Relaxed structures: Fm-3m Au(111) on Pmn21 Cu2HgSiSe4(010)

14 cells of Au(111) on 2 of Cu2HgSiSe4(010), with [2-31] along [100]; the film is strained by +4.0% and −1.3% in the plane and −1.8% along its normal. The learned potential PET-MAD placed the film on the substrate, for up to three pairs of terminations. DFT then relaxed up to 6 Å on each side of the interface, with the rest of the substrate held and the rest of the film rigid, and the same atoms of each slab alone.

The interface (Au70Cu32Hg16Se64Si16), relaxed in r2SCAN+rVV10:
198
Lattice="0 8.0027 0 -13.1483 0 0 0 0 50.4" pbc="T T F"
Se -12.242 2.204 6.889
Se -5.668 2.204 6.889
Se -12.242 5.802 6.891
Se -5.668 5.802 6.891
Se -8.764 3.998 7.619
Se -2.19 3.998 7.619
Cu -10.088 2.074 7.762
Cu -3.514 2.074 7.762
Cu -10.086 5.92 7.759
Cu -3.512 5.92 7.759
Si -13.06 4.004 8.027
Si -6.486 4.004 8.027
Hg -13.021 0.005 8.183
Hg -6.447 0.005 8.183
Se -9.159 7.999 8.324
Se -2.585 7.999 8.324
Hg -9.858 3.996 10.154
Hg -3.284 3.996 10.154
Se -12.533 4.004 10.278
Se -5.959 4.004 10.278
Si -9.816 -0.001 10.51
Si -3.242 -0.001 10.51
Se -12.101 0 10.708
Se -5.526 0 10.708
Cu -13.142 2.009 11.455
Cu -6.567 2.009 11.455
Cu -13.142 5.994 11.455
Cu -6.567 5.994 11.455
Se -8.953 1.814 11.586
Se -2.379 1.814 11.586
Se -8.953 6.189 11.586
Se -2.379 6.189 11.586
Se -12.24 2.187 13.7
Se -5.666 2.187 13.7
Se -12.24 5.815 13.7
Se -5.666 5.815 13.7
Cu -9.854 1.993 13.831
Cu -3.28 1.993 13.831
Cu -9.854 6.01 13.831
Cu -3.28 6.01 13.831
Se -8.814 4.001 14.602
Se -2.239 4.001 14.602
Si -13.095 4.001 14.818
Si -6.521 4.001 14.818
Se -9.24 0 15.012
Hg -6.584 0 15.002
Se -2.666 0 15.012
Hg -0.01 0 15.002
Se -12.527 4.001 17.046
Se -5.953 4.001 17.046
Hg -9.871 4.001 17.056
Hg -3.297 4.001 17.056
Si -9.808 0 17.241
Si -3.234 0 17.241
Se -12.101 0 17.456
Se -5.527 0 17.456
Cu -13.142 2.009 18.227
Cu -6.567 2.009 18.227
Cu -13.142 5.994 18.227
Cu -6.567 5.994 18.227
Se -8.953 1.814 18.358
Se -2.379 1.814 18.358
Se -8.953 6.189 18.358
Se -2.379 6.189 18.358
Se -12.24 2.187 20.472
Se -5.666 2.187 20.472
Se -12.24 5.815 20.472
Se -5.666 5.815 20.472
Cu -9.854 1.993 20.603
Cu -3.28 1.993 20.603
Cu -9.854 6.01 20.603
Cu -3.28 6.01 20.603
Se -8.814 4.001 21.374
Se -2.239 4.001 21.374
Si -13.095 4.001 21.59
Si -6.521 4.001 21.59
Se -9.24 0 21.784
Hg -6.584 0 21.774
Se -2.666 0 21.784
Hg -0.01 0 21.774
Se -12.527 4.001 23.818
Hg -9.871 4.001 23.828
Se -5.953 4.001 23.818
Hg -3.297 4.001 23.828
Si -9.808 0 24.013
Si -3.234 0 24.013
Se -12.101 0 24.229
Se -5.527 0 24.229
Cu -13.142 2.009 24.999
Cu -6.567 2.009 24.999
Cu -13.142 5.994 24.999
Cu -6.567 5.994 24.999
Se -8.953 1.814 25.13
Se -2.379 1.814 25.13
Se -8.953 6.189 25.13
Se -2.379 6.189 25.13
Se -12.24 2.187 27.244
Se -5.666 2.187 27.244
Se -12.24 5.815 27.244
Se -5.666 5.815 27.244
Cu -3.288 2.035 27.348
Cu -3.289 5.978 27.35
Cu -9.865 2.015 27.359
Cu -9.867 6.027 27.355
Se -8.808 4.022 28.097
Se -2.228 4.006 28.154
Se -2.686 0.007 28.436
Si -13.085 4.003 28.408
Si -6.519 3.997 28.364
Se -9.196 0.016 28.457
Hg -0.032 8.001 28.513
Hg -6.534 0.008 28.606
Hg -9.959 3.738 30.492
Se -5.932 3.934 30.619
Hg -3.347 4.29 30.601
Si -3.212 0.064 30.663
Se -12.544 3.982 30.688
Si -9.738 7.963 30.682
Se -12.039 7.984 30.917
Se -5.494 7.921 31.049
Se -2.335 1.951 31.576
Se -8.903 6.051 31.588
Se -2.167 6.346 31.746
Se -8.793 1.733 31.786
Cu -13.087 1.859 31.983
Cu -6.49 5.846 32.004
Cu -6.235 1.994 32.11
Cu -12.811 6.048 32.136
Au -6.327 3.87 33.993
Au -4.478 1.587 34.115
Au -11.893 2.683 34.138
Au -11.077 5.546 34.093
Au -12.857 7.859 34.106
Au -10.073 0.428 34.222
Au -1.605 2.059 34.167
Au -9.141 3.356 34.226
Au -3.529 4.344 34.19
Au -0.667 4.808 34.192
Au -8.196 6.161 34.17
Au -5.333 6.639 34.178
Au -2.559 7.232 34.226
Au -7.211 0.932 34.275
Au -5.619 0.322 36.517
Au -2.844 0.893 36.473
Au -0.022 1.47 36.483
Au -10.352 2.081 36.529
Au -7.523 2.669 36.5
Au -4.731 3.193 36.513
Au -1.905 3.749 36.502
Au -12.215 4.341 36.528
Au -9.436 4.955 36.495
Au -6.604 5.459 36.476
Au -3.768 6.036 36.525
Au -0.929 6.617 36.486
Au -11.287 7.216 36.493
Au -8.462 7.778 36.522
Au -1.242 0.302 38.815
Au -11.573 0.874 38.815
Au -8.756 1.446 38.815
Au -5.938 2.017 38.815
Au -3.121 2.589 38.815
Au -0.303 3.16 38.815
Au -10.634 3.732 38.815
Au -7.816 4.304 38.815
Au -4.999 4.875 38.815
Au -2.182 5.447 38.815
Au -12.512 6.019 38.815
Au -9.695 6.59 38.815
Au -6.877 7.162 38.815
Au -4.06 7.733 38.815
Au -9.998 0.281 41.136
Au -7.181 0.853 41.136
Au -4.364 1.425 41.136
Au -1.546 1.996 41.136
Au -11.877 2.568 41.136
Au -9.059 3.139 41.136
Au -6.242 3.711 41.136
Au -3.424 4.283 41.136
Au -0.607 4.854 41.136
Au -10.938 5.426 41.136
Au -8.12 5.998 41.136
Au -5.303 6.569 41.136
Au -2.485 7.141 41.136
Au -12.816 7.712 41.136
Au -5.606 0.266 43.51
Au -2.788 0.838 43.51
Au -13.119 1.409 43.51
Au -10.301 1.981 43.51
Au -7.484 2.552 43.51
Au -4.666 3.124 43.51
Au -1.849 3.696 43.51
Au -12.18 4.267 43.51
Au -9.362 4.839 43.51
Au -6.545 5.41 43.51
Au -3.727 5.982 43.51
Au -0.91 6.554 43.51
Au -11.24 7.125 43.51
Au -8.423 7.697 43.51

The strained slab of Fm-3m Au(111) alone (Au70), relaxed in r2SCAN+rVV10:
70
Lattice="0 8.0027 0 -13.1483 0 0 0 0 22.4" pbc="T T F"
Au -10.066 0.368 6.542
Au -7.248 0.941 6.543
Au -4.431 1.51 6.543
Au -1.613 2.082 6.543
Au -11.944 2.654 6.542
Au -9.127 3.226 6.542
Au -6.309 3.798 6.543
Au -3.491 4.368 6.543
Au -0.674 4.94 6.543
Au -11.005 5.513 6.543
Au -8.187 6.085 6.544
Au -5.37 6.656 6.543
Au -2.553 7.226 6.543
Au -12.884 7.798 6.543
Au -5.653 0.331 8.885
Au -2.835 0.902 8.886
Au -0.018 1.474 8.885
Au -10.349 2.046 8.885
Au -7.531 2.617 8.886
Au -4.714 3.189 8.885
Au -1.896 3.76 8.885
Au -12.227 4.332 8.885
Au -9.409 4.903 8.885
Au -6.592 5.476 8.886
Au -3.775 6.047 8.885
Au -0.957 6.618 8.886
Au -11.288 7.19 8.886
Au -8.47 7.762 8.885
Au -1.249 0.295 11.2
Au -11.58 0.867 11.2
Au -8.762 1.438 11.2
Au -5.945 2.01 11.2
Au -3.127 2.582 11.2
Au -0.31 3.153 11.2
Au -10.64 3.725 11.2
Au -7.823 4.296 11.2
Au -5.005 4.868 11.2
Au -2.188 5.44 11.2
Au -12.519 6.011 11.2
Au -9.701 6.583 11.2
Au -6.884 7.154 11.2
Au -4.066 7.726 11.2
Au -10.005 0.274 13.521
Au -7.187 0.846 13.521
Au -4.37 1.417 13.521
Au -1.552 1.989 13.521
Au -11.883 2.561 13.521
Au -9.066 3.132 13.521
Au -6.248 3.704 13.521
Au -3.431 4.276 13.521
Au -0.613 4.847 13.521
Au -10.944 5.419 13.521
Au -8.127 5.99 13.521
Au -5.309 6.562 13.521
Au -2.492 7.134 13.521
Au -12.822 7.705 13.521
Au -5.612 0.259 15.895
Au -2.794 0.83 15.895
Au -13.125 1.402 15.895
Au -10.308 1.974 15.895
Au -7.49 2.545 15.895
Au -4.673 3.117 15.895
Au -1.855 3.688 15.895
Au -12.186 4.26 15.895
Au -9.368 4.832 15.895
Au -6.551 5.403 15.895
Au -3.734 5.975 15.895
Au -0.916 6.546 15.895
Au -11.247 7.118 15.895
Au -8.429 7.69 15.895
